Relaxed structures: P63/mmc Ru(0001) on Pm-3n Nb3Sn(111)

7 cells of Ru(0001) on 1 of Nb3Sn(111), with [1-540] along [10-1]; the film is strained by +4.8% and +4.8% in the plane and −2.3% along its normal. The learned potential PET-MAD placed the film on the substrate, for up to three pairs of terminations. DFT then relaxed up to 6 Å on each side of the interface, with the rest of the substrate held and the rest of the film rigid, and the same atoms of each slab alone.

The interface (Nb24Ru42Sn8), relaxed in r2SCAN+rVV10:
74
Lattice="7.4828 0 0 -3.7414 6.4803 0 0 0 38.4" pbc="T T F"
Sn -0.005 4.327 7.573
Nb 1.738 0.081 8.476
Nb 6.551 1.468 8.479
Nb 2.94 4.937 8.477
Sn 3.743 2.16 9.055
Nb 0.867 2.643 9.822
Nb -1.893 4.412 9.825
Nb 1.026 5.912 9.819
Sn 0.002 0.001 10.765
Nb 2.824 0.535 11.339
Nb 5.608 2.176 11.34
Nb 2.795 3.769 11.343
Sn 0.001 4.32 12.142
Nb 5.612 0 12.917
Nb 0.935 1.62 12.917
Nb -2.806 4.86 12.917
Sn 3.741 2.16 13.681
Nb -0.967 2.664 14.425
Nb 1.917 4.31 14.421
Nb -0.952 5.986 14.425
Sn 7.482 -0.001 15.21
Nb 4.732 0.556 15.927
Nb 1.856 2.105 15.925
Nb 4.636 3.821 15.927
Sn 0 4.321 16.562
Nb 1.764 0.015 17.666
Nb 6.592 1.527 17.663
Nb 2.872 4.946 17.674
Sn 3.743 2.161 18.094
Nb 1.125 2.908 18.828
Nb -1.784 4.055 18.831
Nb 0.661 5.999 18.83
Ru 2.988 0.768 20.497
Ru 5.329 2.207 20.502
Ru 2.914 3.513 20.498
Ru 0.435 1.398 20.594
Ru -2.751 5.411 20.596
Ru 2.315 6.162 20.596
Ru 0.001 4.319 20.692
Ru 3.742 2.161 22.607
Ru 1.14 3.038 22.624
Ru -1.677 3.979 22.625
Ru 0.54 5.946 22.623
Ru 1.631 0.323 22.663
Ru 6.394 1.252 22.667
Ru 3.206 4.91 22.664
Ru 0.002 4.323 24.644
Ru 3.204 0.64 24.703
Ru 0.532 1.548 24.701
Ru 5.328 2.459 24.704
Ru 2.691 3.39 24.704
Ru -2.667 5.254 24.7
Ru 2.138 6.168 24.701
Ru 1.605 0.311 26.772
Ru 6.415 1.237 26.772
Ru 3.743 2.162 26.772
Ru 1.07 3.088 26.772
Ru -1.602 4.014 26.772
Ru 3.208 4.94 26.772
Ru 0.536 5.865 26.772
Ru 3.208 0.618 28.871
Ru 0.535 1.544 28.871
Ru 5.346 2.469 28.871
Ru 2.673 3.395 28.871
Ru 0.001 4.321 28.871
Ru -2.672 5.247 28.871
Ru 2.139 6.172 28.871
Ru 1.605 0.309 30.86
Ru 6.416 1.235 30.86
Ru 3.743 2.161 30.86
Ru 1.071 3.087 30.86
Ru -1.602 4.012 30.86
Ru 3.209 4.938 30.86
Ru 0.536 5.864 30.86

The strained slab of P63/mmc Ru(0001) alone (Ru42), relaxed in r2SCAN+rVV10:
42
Lattice="7.4828 0 0 -3.7414 6.4803 0 0 0 24" pbc="T T F"
Ru 3.205 0.618 6.9
Ru 0.532 1.544 6.9
Ru 5.343 2.469 6.9
Ru 2.67 3.395 6.9
Ru -0.002 4.321 6.9
Ru -2.675 5.247 6.9
Ru 2.136 6.172 6.9
Ru 1.603 0.311 8.87
Ru 6.414 1.237 8.87
Ru 3.741 2.162 8.87
Ru 1.069 3.088 8.87
Ru -1.604 4.014 8.87
Ru 3.207 4.94 8.87
Ru 0.534 5.865 8.87
Ru 3.205 0.616 10.947
Ru 0.533 1.542 10.948
Ru 5.343 2.467 10.948
Ru 2.671 3.393 10.948
Ru -0.002 4.319 10.947
Ru -2.674 5.245 10.948
Ru 2.136 6.17 10.948
Ru 1.605 0.308 13.031
Ru 6.416 1.234 13.031
Ru 3.743 2.16 13.031
Ru 1.071 3.086 13.031
Ru -1.602 4.011 13.031
Ru 3.209 4.937 13.031
Ru 0.536 5.863 13.031
Ru 3.208 0.616 15.13
Ru 0.536 1.541 15.13
Ru 5.346 2.467 15.13
Ru 2.673 3.393 15.13
Ru 0.001 4.319 15.13
Ru -2.671 5.244 15.13
Ru 2.139 6.17 15.13
Ru 1.606 0.307 17.12
Ru 6.416 1.233 17.12
Ru 3.744 2.159 17.12
Ru 1.071 3.084 17.12
Ru -1.601 4.01 17.12
Ru 3.209 4.936 17.12
Ru 0.537 5.862 17.12

The interface (Nb24Ru42Sn8), relaxed in r2SCAN+rVV10:
74
Lattice="7.4828 0 0 -3.7414 6.4803 0 0 0 36" pbc="T T F"
Nb 1.672 0.11 6.569
Nb 6.557 1.392 6.571
Nb 3.004 4.981 6.567
Sn 3.745 2.16 6.934
Nb 0.853 2.636 7.839
Nb -1.888 4.424 7.842
Nb 1.04 5.904 7.838
Sn 0.003 0 8.882
Nb 2.852 0.542 9.32
Nb 5.59 2.196 9.318
Nb 2.786 3.743 9.321
Sn 0.001 4.32 10.162
Nb 5.574 0.001 10.964
Nb 0.953 1.655 10.967
Nb -2.787 4.829 10.967
Sn 3.741 2.16 11.684
Nb 1.9 4.294 12.449
Nb -0.929 5.979 12.448
Nb -0.972 2.686 12.451
Sn -3.742 6.48 13.21
Nb 4.683 0.535 13.999
Nb 1.861 2.159 14.001
Nb 4.675 3.789 14.003
Sn -0.001 4.322 14.692
Nb -0.97 1.739 15.404
Nb 2.72 4.769 15.408
Nb -1.751 6.45 15.408
Sn 3.741 2.159 16.375
Nb 1.017 2.814 17.119
Nb -1.819 4.193 17.121
Nb 0.794 5.957 17.12
Sn 7.481 0.002 17.279
Ru 3.133 0.656 19.009
Ru 5.348 2.379 19.007
Ru 2.744 3.433 19.004
Ru 0.001 4.319 19.044
Ru 0.535 1.523 19.325
Ru -2.687 5.258 19.327
Ru 2.154 6.175 19.327
Ru 3.741 2.157 21.112
Ru 1.116 3.147 21.206
Ru -1.571 3.937 21.206
Ru 0.457 5.868 21.206
Ru 1.685 0.342 21.252
Ru 6.345 1.286 21.251
Ru 3.197 4.845 21.251
Ru 3.235 0.644 23.282
Ru 0.53 1.56 23.269
Ru 5.307 2.477 23.282
Ru 2.683 3.354 23.282
Ru 0.002 4.319 23.266
Ru -2.655 5.24 23.268
Ru 2.126 6.159 23.267
Ru 1.604 0.306 25.353
Ru 6.415 1.232 25.353
Ru 3.742 2.158 25.353
Ru 1.07 3.084 25.353
Ru -1.603 4.009 25.353
Ru 3.208 4.935 25.353
Ru 0.535 5.861 25.353
Ru 3.207 0.613 27.451
Ru 0.534 1.539 27.451
Ru 5.345 2.465 27.451
Ru 2.672 3.391 27.451
Ru 0 4.316 27.451
Ru -2.673 5.242 27.451
Ru 2.138 6.168 27.451
Ru 1.605 0.305 29.441
Ru 6.415 1.231 29.441
Ru 3.742 2.156 29.441
Ru 1.07 3.082 29.441
Ru -1.602 4.008 29.441
Ru 3.208 4.934 29.441
Ru 0.536 5.859 29.441
